Relaxed structures from a DFT study of As on N's site at the inversion domain boundary of the type IDB* on (10-10) in GaN (P63mc)

They can include metastable forms and reference structures, such as a clean host or a free molecule. Learned potentials proposed many of the starting structures, and made any amorphous part.

A guest at one site (AsGa144N143), relaxed in r2SCAN:
288
Lattice="9.551 0 0 0 10.3685 0 0 0 33.1744" pbc="T T T"
Ga 6.367 5.121 0.849
N 0 8.353 0.848
N 3.184 8.353 0.848
N 6.367 8.353 0.834
Ga 0.003 10.306 0.844
Ga 3.181 10.306 0.844
Ga 6.367 10.306 0.812
N 0.003 3.169 0.859
N 3.181 3.169 0.859
N 6.367 3.172 0.852
Ga 0.001 5.121 0.856
Ga 3.183 5.121 0.856
N 4.787 0.581 1.727
N 7.948 0.581 1.727
N 1.592 0.571 1.768
Ga 1.592 2.522 1.78
Ga 4.776 2.532 1.77
Ga 7.958 2.532 1.77
N 1.592 5.757 1.775
N 4.778 5.756 1.77
N 7.956 5.756 1.77
Ga 1.592 7.712 1.763
Ga 4.781 7.707 1.751
Ga 7.953 7.707 1.751
Ga 4.805 10.304 3.545
Ga 7.929 10.304 3.545
N 1.592 3.149 3.624
N 4.777 3.164 3.613
N 7.957 3.164 3.613
Ga 1.592 5.102 3.611
Ga 4.783 5.113 3.611
Ga 7.951 5.113 3.611
N 1.592 8.35 3.603
N 4.786 8.351 3.583
N 7.948 8.351 3.583
Ga 1.592 10.304 3.612
N 3.231 0.577 4.456
N 6.367 0.57 4.516
N 9.503 0.577 4.456
Ga 3.187 2.533 4.549
Ga 6.367 2.524 4.529
Ga 9.547 2.533 4.549
N 3.186 5.744 4.512
N 9.549 5.744 4.512
N 6.367 5.759 4.541
Ga 3.195 7.678 4.475
Ga 6.367 7.709 4.515
Ga 9.539 7.678 4.475
Ga 3.439 10.204 6.227
Ga 9.296 10.204 6.227
N 3.246 8.278 6.309
N 9.489 8.278 6.309
N 3.201 3.248 6.375
N 6.367 3.182 6.369
N 9.533 3.248 6.375
Ga 6.367 5.118 6.393
Ga 3.197 5.183 6.383
Ga 9.537 5.183 6.383
N 6.367 8.371 6.355
Ga 6.367 10.318 6.38
Ga 1.592 7.808 7.244
As 1.592 0.42 7.337
N 4.833 0.594 7.283
N 7.901 0.594 7.283
Ga 4.77 2.576 7.27
Ga 7.964 2.576 7.27
Ga 1.592 2.746 7.328
N 1.592 5.793 7.274
N 4.793 5.752 7.299
N 7.941 5.752 7.299
Ga 4.802 7.713 7.264
Ga 7.932 7.713 7.264
Ga 4.768 0.671 9.243
Ga 7.966 0.671 9.243
N 4.768 2.652 9.223
N 7.967 2.652 9.223
Ga 1.592 5.871 9.229
Ga 4.78 5.862 9.244
Ga 7.954 5.862 9.244
N 1.592 7.844 9.211
N 4.774 7.849 9.213
N 7.961 7.849 9.213
N 1.592 2.745 9.313
Ga 1.592 0.78 9.562
N 6.367 0.052 10.136
Ga 6.367 3.276 10.105
N 6.367 5.226 10.134
N 3.19 5.258 10.136
N 9.545 5.258 10.136
Ga 0.004 8.482 10.108
Ga 3.179 8.482 10.108
Ga 6.367 8.477 10.103
N 3.23 0.058 10.241
N 9.504 0.058 10.241
Ga 3.211 3.321 10.151
Ga 9.524 3.321 10.151
Ga 6.367 0.701 11.981
N 3.193 2.661 11.992
N 6.367 2.653 11.963
N 9.542 2.661 11.992
Ga -0.001 5.898 11.978
Ga 3.184 5.898 11.978
Ga 6.367 5.887 11.972
N 0 7.844 11.964
N 3.184 7.844 11.964
N 6.367 7.838 11.955
Ga 3.218 0.71 12.056
Ga 9.517 0.71 12.056
N 1.592 0.067 12.914
N 4.801 0.055 12.93
N 7.933 0.055 12.93
Ga 1.592 3.297 12.894
Ga 4.786 3.296 12.897
Ga 7.949 3.296 12.897
N 1.592 5.249 12.886
N 4.777 5.249 12.888
N 7.957 5.249 12.888
Ga 1.592 8.48 12.883
Ga 4.779 8.472 12.884
Ga 7.955 8.472 12.884
Ga 1.592 0.7 14.749
N 1.592 2.652 14.733
N 4.78 2.651 14.735
N 7.955 2.651 14.735
Ga 1.592 5.884 14.726
Ga 4.776 5.883 14.727
Ga 7.958 5.883 14.727
N 1.592 7.836 14.723
N 4.777 7.833 14.724
N 7.958 7.833 14.724
Ga 4.787 0.698 14.756
Ga 7.948 0.698 14.756
Ga 3.185 3.289 15.646
Ga 9.55 3.289 15.646
N 0 5.241 15.641
N 3.184 5.241 15.641
N 6.367 5.242 15.644
Ga -0.001 8.472 15.641
Ga 3.184 8.472 15.641
Ga 6.367 8.469 15.645
N 3.186 0.056 15.654
N 6.367 0.052 15.672
N 9.548 0.056 15.654
Ga 6.367 3.291 15.654
Ga -0.001 0.691 17.489
Ga 3.184 0.691 17.489
Ga 6.367 0.692 17.499
N -0.001 2.644 17.482
N 3.184 2.644 17.482
N 6.367 2.644 17.487
Ga 0 5.876 17.479
Ga 3.184 5.876 17.479
Ga 6.367 5.876 17.482
N 0 7.828 17.477
N 3.184 7.828 17.477
N 6.367 7.827 17.481
N 1.592 0.049 18.399
N 4.774 0.049 18.404
N 7.961 0.049 18.404
Ga 1.592 3.283 18.395
Ga 4.775 3.283 18.398
Ga 7.96 3.283 18.398
N 1.592 5.235 18.393
N 4.775 5.235 18.394
N 7.96 5.235 18.394
Ga 1.592 8.466 18.393
Ga 4.775 8.466 18.395
Ga 7.96 8.466 18.395
Ga 1.592 0.684 20.236
Ga 4.775 0.684 20.239
Ga 7.96 0.684 20.239
N 1.592 2.637 20.231
N 4.775 2.637 20.233
N 7.96 2.637 20.233
Ga 1.592 5.868 20.232
Ga 4.775 5.868 20.233
Ga 7.959 5.868 20.233
N 1.592 7.821 20.229
N 4.775 7.821 20.23
N 7.959 7.821 20.23
N 0.001 0.043 21.149
N 3.183 0.043 21.149
N 6.367 0.044 21.149
Ga 0.001 3.28 21.14
Ga 3.183 3.28 21.14
Ga 6.367 3.28 21.14
N 0 5.228 21.145
N 3.183 5.228 21.145
N 6.367 5.228 21.145
Ga 0 8.463 21.138
Ga 3.183 8.463 21.138
Ga 6.367 8.463 21.138
Ga 0 0.678 22.993
Ga 3.183 0.678 22.993
Ga 6.367 0.678 22.993
N 0 2.622 22.976
N 3.184 2.622 22.977
N 6.367 2.622 22.977
Ga 0 5.862 22.991
Ga 3.184 5.862 22.991
Ga 6.367 5.862 22.991
N 0 7.806 22.975
N 3.184 7.805 22.975
N 6.367 7.806 22.975
N 1.592 0.047 23.868
N 4.775 0.047 23.868
N 7.959 0.047 23.868
Ga 1.592 3.251 23.86
Ga 4.775 3.251 23.86
Ga 7.959 3.251 23.86
N 1.592 5.232 23.868
N 4.775 5.231 23.868
N 7.959 5.231 23.868
Ga 1.592 8.434 23.857
Ga 4.775 8.435 23.858
Ga 7.959 8.435 23.858
N 1.592 3.179 25.803
N 4.776 3.179 25.803
N 7.959 3.179 25.803
Ga 1.592 5.16 25.812
Ga 4.776 5.16 25.812
Ga 7.959 5.16 25.812
N 1.592 8.362 25.801
N 4.775 8.362 25.801
N 7.959 8.362 25.801
Ga 1.592 10.343 25.81
Ga 4.775 10.344 25.811
Ga 7.959 10.344 25.811
N 0 0.604 26.692
N 3.183 0.604 26.692
N 6.367 0.604 26.693
Ga 0 2.548 26.679
Ga 3.183 2.548 26.679
Ga 6.367 2.548 26.68
N 0 5.788 26.695
N 3.183 5.788 26.695
N 6.367 5.788 26.696
Ga 0 7.731 26.677
Ga 3.183 7.731 26.677
Ga 6.367 7.732 26.678
N 0.001 3.182 28.525
N 3.183 3.182 28.525
N 6.367 3.182 28.526
Ga 0.001 5.13 28.532
Ga 3.183 5.13 28.532
Ga 6.367 5.13 28.533
N 0.001 8.366 28.522
N 3.183 8.366 28.522
N 6.367 8.366 28.523
Ga 0.001 10.315 28.528
Ga 3.182 10.315 28.528
Ga 6.367 10.315 28.529
N 1.592 0.589 29.436
N 4.774 0.589 29.433
N 7.961 0.589 29.433
Ga 1.592 2.542 29.439
Ga 4.775 2.542 29.438
Ga 7.96 2.542 29.438
N 1.592 5.772 29.442
N 4.775 5.772 29.44
N 7.96 5.772 29.44
Ga 1.592 7.726 29.435
Ga 4.774 7.726 29.433
Ga 7.96 7.726 29.433
N 1.592 3.176 31.278
N 4.773 3.176 31.277
N 7.961 3.176 31.277
Ga 1.592 5.127 31.278
Ga 4.774 5.127 31.276
Ga 7.961 5.127 31.276
N 1.592 8.36 31.273
N 4.773 8.36 31.27
N 7.961 8.36 31.27
Ga 1.592 10.312 31.271
Ga 4.771 10.312 31.265
Ga 7.963 10.312 31.265
N 0.002 0.582 32.185
N 3.182 0.582 32.185
N 6.367 0.585 32.164
Ga 0.001 2.534 32.194
Ga 3.183 2.534 32.194
Ga 6.367 2.536 32.188
N 0 5.765 32.194
N 3.184 5.765 32.194
N 6.367 5.765 32.188
Ga 0 7.718 32.186
Ga 3.183 7.718 32.186
Ga 6.367 7.716 32.176

A guest at one site (AsGa144N143), relaxed in r2SCAN:
288
Lattice="9.551 0 0 0 10.3685 0 0 0 33.1744" pbc="T T T"
N 0 3.199 0.832
N 3.205 3.204 0.82
N 6.345 3.204 0.82
Ga 0 5.154 0.849
Ga 3.189 5.155 0.85
Ga 6.362 5.155 0.85
Ga 3.19 10.334 0.848
Ga 6.361 10.334 0.848
N 0 8.384 0.857
N 3.188 8.383 0.85
N 6.363 8.382 0.85
Ga 0 10.336 0.852
Ga 1.618 2.563 1.71
Ga 7.933 2.563 1.71
N 1.598 0.61 1.759
N 4.775 0.607 1.778
N 7.952 0.61 1.759
Ga 4.775 2.562 1.77
N 1.595 5.792 1.762
N 4.775 5.792 1.779
N 7.956 5.792 1.762
Ga 1.596 7.741 1.765
Ga 4.775 7.745 1.777
Ga 7.954 7.741 1.765
N 1.627 3.205 3.53
N 7.923 3.205 3.53
N 4.775 3.197 3.612
Ga 4.775 5.148 3.62
Ga 1.584 5.166 3.609
Ga 7.966 5.166 3.609
N 1.619 8.392 3.599
N 4.775 8.385 3.616
N 7.931 8.392 3.599
Ga 1.62 10.329 3.596
Ga 4.775 10.344 3.622
Ga 7.93 10.329 3.596
Ga 0 2.467 4.271
N 0 0.542 4.489
N 3.184 0.617 4.548
N 6.367 0.617 4.548
Ga 3.178 2.568 4.531
Ga 6.372 2.568 4.531
N 3.181 5.781 4.54
N 6.37 5.781 4.54
N 0 5.897 4.474
Ga 3.189 7.732 4.533
Ga 6.362 7.732 4.533
Ga 0 7.83 4.498
Ga 0 0.022 6.399
N 3.237 3.216 6.384
N 6.313 3.216 6.384
As 0 3.26 6.395
Ga 3.175 5.166 6.399
Ga 6.376 5.166 6.399
Ga 0 5.513 6.376
N 0 8.429 6.378
N 3.211 8.4 6.365
N 6.34 8.4 6.365
Ga 3.211 10.325 6.389
Ga 6.339 10.325 6.389
N 1.633 0.504 7.343
N 7.917 0.504 7.343
N 4.775 0.607 7.302
Ga 4.775 2.586 7.295
N 4.775 5.776 7.283
N 1.64 5.912 7.281
N 7.911 5.912 7.281
Ga 4.775 7.747 7.277
Ga 1.618 7.868 7.302
Ga 7.932 7.868 7.302
Ga 1.818 2.468 7.421
Ga 7.732 2.468 7.421
Ga 4.775 5.828 9.231
Ga 1.595 5.866 9.222
Ga 7.955 5.867 9.222
N 4.775 7.809 9.229
Ga 1.599 0.59 9.298
Ga 7.952 0.59 9.298
Ga 4.775 0.652 9.253
N 1.638 2.567 9.333
N 4.775 2.634 9.251
N 7.912 2.567 9.333
N 1.593 7.852 9.255
N 7.958 7.852 9.255
Ga 0 3.243 10.103
N 0 5.199 10.097
N 3.178 5.207 10.125
N 6.372 5.207 10.125
Ga 0 8.439 10.148
Ga 3.199 8.437 10.136
Ga 6.352 8.437 10.136
N 0 0.005 10.171
N 3.207 0.006 10.163
N 6.344 0.006 10.163
Ga 3.202 3.26 10.173
Ga 6.349 3.26 10.173
Ga 0 0.679 11.996
Ga 3.191 0.669 11.996
Ga 6.36 0.669 11.996
N 0 2.627 11.971
N 3.196 2.618 12.007
N 6.354 2.618 12.007
Ga 0 5.84 11.958
Ga 3.183 5.853 11.972
Ga 6.367 5.853 11.972
N 0 7.79 11.981
N 3.187 7.799 11.978
N 6.364 7.799 11.978
N 1.593 0.025 12.895
N 4.775 0.022 12.908
N 7.958 0.025 12.895
Ga 1.59 3.256 12.891
Ga 4.775 3.26 12.921
Ga 7.961 3.256 12.891
N 1.591 5.208 12.879
N 4.775 5.212 12.886
N 7.96 5.208 12.879
Ga 1.592 8.438 12.888
Ga 4.775 8.438 12.896
Ga 7.959 8.438 12.888
Ga 1.592 0.666 14.732
Ga 4.775 0.666 14.74
Ga 7.958 0.666 14.732
N 1.59 2.619 14.73
N 4.775 2.618 14.749
N 7.96 2.619 14.73
Ga 1.59 5.851 14.719
Ga 4.775 5.852 14.725
Ga 7.96 5.851 14.719
N 1.592 7.803 14.726
N 4.775 7.803 14.732
N 7.958 7.803 14.726
N 0 0.026 15.644
N 3.182 0.026 15.648
N 6.369 0.026 15.648
Ga 0 3.259 15.644
Ga 3.18 3.26 15.649
Ga 6.371 3.26 15.649
N 0 5.212 15.636
N 3.182 5.212 15.637
N 6.369 5.212 15.637
Ga 0 8.442 15.64
Ga 3.182 8.443 15.643
Ga 6.368 8.443 15.643
Ga 0 0.668 17.479
Ga 3.183 0.668 17.482
Ga 6.368 0.668 17.482
N 0 2.621 17.479
N 3.182 2.621 17.483
N 6.369 2.621 17.483
Ga 0 5.852 17.473
Ga 3.183 5.852 17.475
Ga 6.368 5.852 17.475
N 0 7.805 17.476
N 3.183 7.804 17.479
N 6.368 7.804 17.479
N 1.591 0.029 18.394
N 4.775 0.029 18.394
N 7.96 0.029 18.394
Ga 1.59 3.262 18.394
Ga 4.775 3.262 18.392
Ga 7.96 3.262 18.394
N 1.591 5.214 18.39
N 4.775 5.214 18.389
N 7.96 5.214 18.39
Ga 1.591 8.446 18.391
Ga 4.775 8.446 18.391
Ga 7.96 8.446 18.391
Ga 1.591 0.669 20.23
Ga 4.775 0.669 20.23
Ga 7.959 0.669 20.23
N 1.591 2.622 20.229
N 4.775 2.622 20.229
N 7.96 2.622 20.229
Ga 1.591 5.853 20.227
Ga 4.775 5.853 20.227
Ga 7.959 5.853 20.227
N 1.591 7.807 20.228
N 4.775 7.807 20.228
N 7.959 7.807 20.228
N 0 0.032 21.143
N 3.183 0.032 21.142
N 6.367 0.032 21.142
Ga 0 3.268 21.135
Ga 3.183 3.268 21.135
Ga 6.367 3.268 21.135
N 0 5.217 21.14
N 3.183 5.217 21.14
N 6.367 5.217 21.14
Ga 0 8.452 21.135
Ga 3.183 8.452 21.135
Ga 6.367 8.452 21.135
Ga 0 0.672 22.987
Ga 3.183 0.672 22.987
Ga 6.367 0.672 22.987
N 0 2.616 22.973
N 3.183 2.616 22.973
N 6.367 2.616 22.973
Ga 0 5.857 22.985
Ga 3.183 5.857 22.985
Ga 6.367 5.857 22.985
N 0 7.8 22.973
N 3.183 7.8 22.973
N 6.367 7.8 22.973
N 1.592 0.044 23.863
N 4.775 0.044 23.863
N 7.959 0.044 23.863
Ga 1.591 3.248 23.854
Ga 4.775 3.248 23.854
Ga 7.959 3.248 23.854
N 1.592 5.228 23.862
N 4.775 5.228 23.861
N 7.959 5.228 23.862
Ga 1.592 8.431 23.856
Ga 4.775 8.431 23.856
Ga 7.959 8.431 23.856
N 1.591 3.183 25.797
N 4.775 3.183 25.797
N 7.96 3.183 25.797
Ga 1.591 5.164 25.806
Ga 4.775 5.164 25.805
Ga 7.959 5.164 25.806
N 1.591 8.367 25.8
N 4.775 8.367 25.8
N 7.959 8.367 25.8
Ga 1.591 10.347 25.807
Ga 4.775 10.347 25.807
Ga 7.959 10.347 25.807
N 0 0.611 26.69
N 3.183 0.611 26.689
N 6.367 0.611 26.689
Ga 0 2.554 26.674
Ga 3.183 2.554 26.672
Ga 6.368 2.554 26.672
N 0 5.795 26.689
N 3.183 5.795 26.688
N 6.367 5.795 26.688
Ga 0 7.739 26.678
Ga 3.183 7.739 26.677
Ga 6.368 7.739 26.677
N 0 3.195 28.518
N 3.182 3.195 28.514
N 6.369 3.195 28.514
Ga 0 5.144 28.528
Ga 3.183 5.144 28.526
Ga 6.368 5.144 28.526
N 0 8.379 28.523
N 3.183 8.379 28.521
N 6.368 8.379 28.521
Ga 0 10.327 28.529
Ga 3.183 10.327 28.527
Ga 6.368 10.327 28.527
N 1.592 0.604 29.436
N 4.775 0.604 29.432
N 7.959 0.604 29.436
Ga 1.592 2.558 29.429
Ga 4.775 2.557 29.42
Ga 7.959 2.558 29.429
N 1.592 5.789 29.436
N 4.775 5.789 29.432
N 7.959 5.789 29.436
Ga 1.591 7.742 29.437
Ga 4.775 7.742 29.433
Ga 7.959 7.742 29.437
N 1.594 3.198 31.265
N 4.775 3.2 31.25
N 7.957 3.198 31.265
Ga 1.592 5.15 31.273
Ga 4.775 5.151 31.268
Ga 7.958 5.15 31.273
N 1.592 8.381 31.275
N 4.775 8.381 31.27
N 7.959 8.381 31.275
Ga 1.592 10.333 31.274
Ga 4.775 10.332 31.268
Ga 7.958 10.333 31.274
N 0 0.605 32.188
N 3.187 0.605 32.185
N 6.364 0.605 32.185
Ga 0 2.558 32.173
Ga 3.192 2.559 32.168
Ga 6.358 2.558 32.168
N 0 5.791 32.187
N 3.186 5.792 32.186
N 6.365 5.792 32.186
Ga 0 7.744 32.192
Ga 3.185 7.743 32.188
Ga 6.365 7.743 32.188

A guest at one site (AsGa144N143), relaxed in r2SCAN:
288
Lattice="9.551 0 0 0 10.3685 0 0 0 33.1744" pbc="T T T"
N 3.189 3.186 0.848
N 6.362 3.186 0.848
N 3.193 8.372 0.837
N 6.358 8.372 0.837
Ga 3.212 10.325 0.792
Ga 6.339 10.325 0.792
N 0 3.175 0.863
Ga 0 5.129 0.853
Ga 3.19 5.135 0.85
Ga 6.361 5.135 0.85
N 0 8.378 0.852
Ga 0 10.332 0.854
N 1.64 0.598 1.701
N 7.911 0.598 1.701
Ga 1.599 7.717 1.737
Ga 7.952 7.717 1.737
N 4.776 0.591 1.759
Ga 4.776 2.547 1.774
Ga 1.6 2.557 1.785
Ga 7.951 2.557 1.785
N 1.594 5.781 1.751
N 4.776 5.777 1.783
N 7.957 5.781 1.751
Ga 4.776 7.729 1.77
Ga 1.806 10.229 3.484
Ga 7.745 10.229 3.484
N 4.775 3.183 3.617
N 1.635 3.287 3.595
N 7.916 3.287 3.595
Ga 4.776 5.129 3.624
Ga 1.618 5.222 3.61
Ga 7.933 5.222 3.61
N 1.637 8.297 3.588
N 7.914 8.297 3.588
N 4.776 8.373 3.61
Ga 4.776 10.328 3.61
N 3.238 0.599 4.546
N 6.313 0.599 4.546
Ga 3.176 2.552 4.531
Ga 6.375 2.552 4.531
Ga 0 2.879 4.544
Ga 3.21 7.709 4.549
Ga 6.341 7.709 4.549
Ga 0 7.779 4.541
As 0 0.617 4.586
N 0 5.806 4.556
N 3.206 5.777 4.567
N 6.345 5.777 4.567
N 3.177 3.177 6.387
N 6.374 3.177 6.387
Ga 3.19 5.124 6.41
Ga 6.361 5.124 6.41
Ga 0 5.214 6.444
N 0 8.3 6.448
N 3.186 8.384 6.382
N 6.365 8.384 6.382
Ga 3.18 10.33 6.404
Ga 6.371 10.33 6.404
N 0 3.287 6.452
Ga 0 10.215 6.718
N 4.775 0.577 7.297
Ga 1.582 2.566 7.296
Ga 4.775 2.554 7.276
Ga 7.969 2.566 7.296
N 1.62 5.768 7.312
N 4.775 5.768 7.295
N 7.931 5.768 7.312
Ga 1.624 7.728 7.299
Ga 7.927 7.728 7.299
Ga 4.775 7.755 7.28
N 1.634 0.574 7.393
N 7.916 0.574 7.393
Ga 4.775 0.658 9.247
N 4.775 2.641 9.227
Ga 4.775 5.847 9.241
N 1.597 7.828 9.244
N 4.775 7.829 9.227
N 7.954 7.828 9.244
Ga 1.618 0.685 9.313
Ga 7.933 0.685 9.313
N 1.593 2.659 9.25
N 7.958 2.659 9.25
Ga 1.597 5.843 9.258
Ga 7.953 5.843 9.258
Ga 0 3.281 10.127
Ga 3.191 3.276 10.121
Ga 6.359 3.276 10.121
N 0 5.224 10.138
N 3.191 5.219 10.14
N 6.36 5.219 10.14
Ga 0 8.459 10.119
Ga 3.188 8.456 10.124
Ga 6.363 8.456 10.124
N 0 0.038 10.151
N 3.203 0.03 10.168
N 6.348 0.03 10.168
Ga 0 0.686 11.991
Ga 3.193 0.686 11.996
Ga 6.358 0.686 11.996
N 0 2.636 11.972
N 3.187 2.636 11.969
N 6.364 2.636 11.969
Ga 0 5.873 11.978
Ga 3.186 5.87 11.978
Ga 6.364 5.87 11.978
N 0 7.822 11.967
N 3.186 7.818 11.97
N 6.365 7.818 11.97
N 1.594 0.042 12.893
N 4.775 0.039 12.908
N 7.957 0.042 12.893
Ga 1.593 3.273 12.883
Ga 4.775 3.274 12.887
Ga 7.958 3.273 12.883
N 1.592 5.226 12.884
N 4.775 5.226 12.889
N 7.959 5.226 12.884
Ga 1.593 8.457 12.882
Ga 4.775 8.455 12.888
Ga 7.958 8.457 12.882
Ga 1.592 0.681 14.728
Ga 4.775 0.681 14.737
Ga 7.959 0.681 14.728
N 1.592 2.633 14.722
N 4.775 2.634 14.725
N 7.958 2.633 14.722
Ga 1.592 5.865 14.722
Ga 4.775 5.865 14.725
Ga 7.959 5.865 14.722
N 1.592 7.817 14.72
N 4.775 7.816 14.725
N 7.959 7.817 14.72
N 0 0.04 15.639
N 3.182 0.039 15.643
N 6.369 0.039 15.643
Ga 0 3.272 15.636
Ga 3.183 3.272 15.638
Ga 6.368 3.272 15.638
N 0 5.225 15.635
N 3.183 5.224 15.637
N 6.368 5.224 15.637
Ga 0 8.456 15.636
Ga 3.183 8.456 15.638
Ga 6.368 8.456 15.638
Ga 0 0.678 17.475
Ga 3.183 0.679 17.477
Ga 6.368 0.679 17.477
N 0 2.631 17.472
N 3.183 2.631 17.474
N 6.367 2.631 17.474
Ga 0 5.863 17.472
Ga 3.183 5.863 17.473
Ga 6.368 5.863 17.473
N 0 7.815 17.471
N 3.183 7.815 17.473
N 6.367 7.815 17.473
N 1.591 0.038 18.389
N 4.775 0.038 18.389
N 7.96 0.038 18.389
Ga 1.591 3.271 18.387
Ga 4.775 3.271 18.387
Ga 7.959 3.271 18.387
N 1.591 5.223 18.387
N 4.775 5.223 18.387
N 7.959 5.223 18.387
Ga 1.591 8.455 18.386
Ga 4.775 8.455 18.387
Ga 7.959 8.455 18.386
Ga 1.591 0.675 20.226
Ga 4.775 0.675 20.226
Ga 7.959 0.675 20.226
N 1.592 2.629 20.223
N 4.775 2.629 20.223
N 7.959 2.629 20.223
Ga 1.592 5.859 20.225
Ga 4.775 5.859 20.225
Ga 7.959 5.859 20.225
N 1.592 7.813 20.222
N 4.775 7.813 20.222
N 7.959 7.813 20.222
N 0 0.037 21.137
N 3.183 0.037 21.137
N 6.367 0.037 21.137
Ga 0 3.273 21.13
Ga 3.183 3.273 21.131
Ga 6.367 3.273 21.131
N 0 5.221 21.137
N 3.183 5.221 21.137
N 6.367 5.221 21.137
Ga 0 8.457 21.13
Ga 3.183 8.457 21.13
Ga 6.367 8.457 21.13
Ga 0 0.675 22.981
Ga 3.183 0.675 22.982
Ga 6.367 0.675 22.982
N 0 2.618 22.968
N 3.183 2.618 22.969
N 6.367 2.618 22.969
Ga 0 5.858 22.982
Ga 3.184 5.858 22.983
Ga 6.367 5.858 22.983
N 0 7.802 22.967
N 3.184 7.802 22.967
N 6.367 7.802 22.967
Ga 1.591 8.432 23.85
Ga 7.959 8.432 23.85
N 1.591 0.044 23.856
N 4.775 0.044 23.857
N 7.959 0.044 23.856
Ga 1.591 3.249 23.852
Ga 4.775 3.249 23.852
Ga 7.959 3.249 23.852
N 1.592 5.229 23.86
N 4.775 5.229 23.86
N 7.959 5.229 23.86
Ga 4.775 8.432 23.85
N 1.591 3.182 25.795
N 4.775 3.181 25.796
N 7.96 3.182 25.795
Ga 1.591 5.162 25.804
Ga 4.775 5.162 25.804
Ga 7.96 5.162 25.804
N 1.591 8.365 25.793
N 4.775 8.365 25.794
N 7.96 8.365 25.793
Ga 1.591 10.346 25.799
Ga 4.775 10.347 25.8
Ga 7.96 10.346 25.799
N 0 0.608 26.683
N 3.182 0.609 26.679
N 6.369 0.609 26.679
Ga 0 2.552 26.674
Ga 3.183 2.552 26.672
Ga 6.368 2.552 26.672
N 0 5.792 26.689
N 3.183 5.792 26.687
N 6.368 5.792 26.687
Ga 0 7.736 26.672
Ga 3.183 7.735 26.67
Ga 6.368 7.735 26.67
N 0 3.189 28.519
N 3.181 3.189 28.518
N 6.37 3.189 28.518
Ga 0 5.138 28.527
Ga 3.182 5.138 28.525
Ga 6.369 5.138 28.525
N 0 8.373 28.517
N 3.182 8.373 28.514
N 6.369 8.373 28.514
Ga 0 10.322 28.52
Ga 3.18 10.322 28.515
Ga 6.371 10.322 28.515
N 1.59 0.597 29.427
N 4.776 0.6 29.407
N 7.961 0.597 29.427
Ga 1.591 2.551 29.434
Ga 4.776 2.552 29.427
Ga 7.96 2.551 29.434
N 1.592 5.781 29.437
N 4.776 5.781 29.43
N 7.959 5.781 29.437
Ga 1.591 7.735 29.431
Ga 4.776 7.733 29.422
Ga 7.96 7.735 29.431
Ga 4.776 10.323 31.232
N 1.59 3.188 31.274
N 4.776 3.19 31.265
N 7.962 3.188 31.274
Ga 1.591 5.14 31.274
Ga 4.776 5.14 31.267
Ga 7.96 5.14 31.274
N 1.592 8.371 31.27
N 4.776 8.371 31.258
N 7.959 8.371 31.27
Ga 1.589 10.325 31.263
Ga 7.962 10.325 31.263
N 3.195 0.6 32.146
N 6.356 0.6 32.146
N 0 0.594 32.184
Ga 0 2.545 32.194
Ga 3.186 2.552 32.183
Ga 6.365 2.552 32.183
N 0 5.779 32.192
N 3.187 5.777 32.187
N 6.365 5.777 32.187
Ga 0 7.734 32.186
Ga 3.188 7.728 32.177
Ga 6.363 7.728 32.177
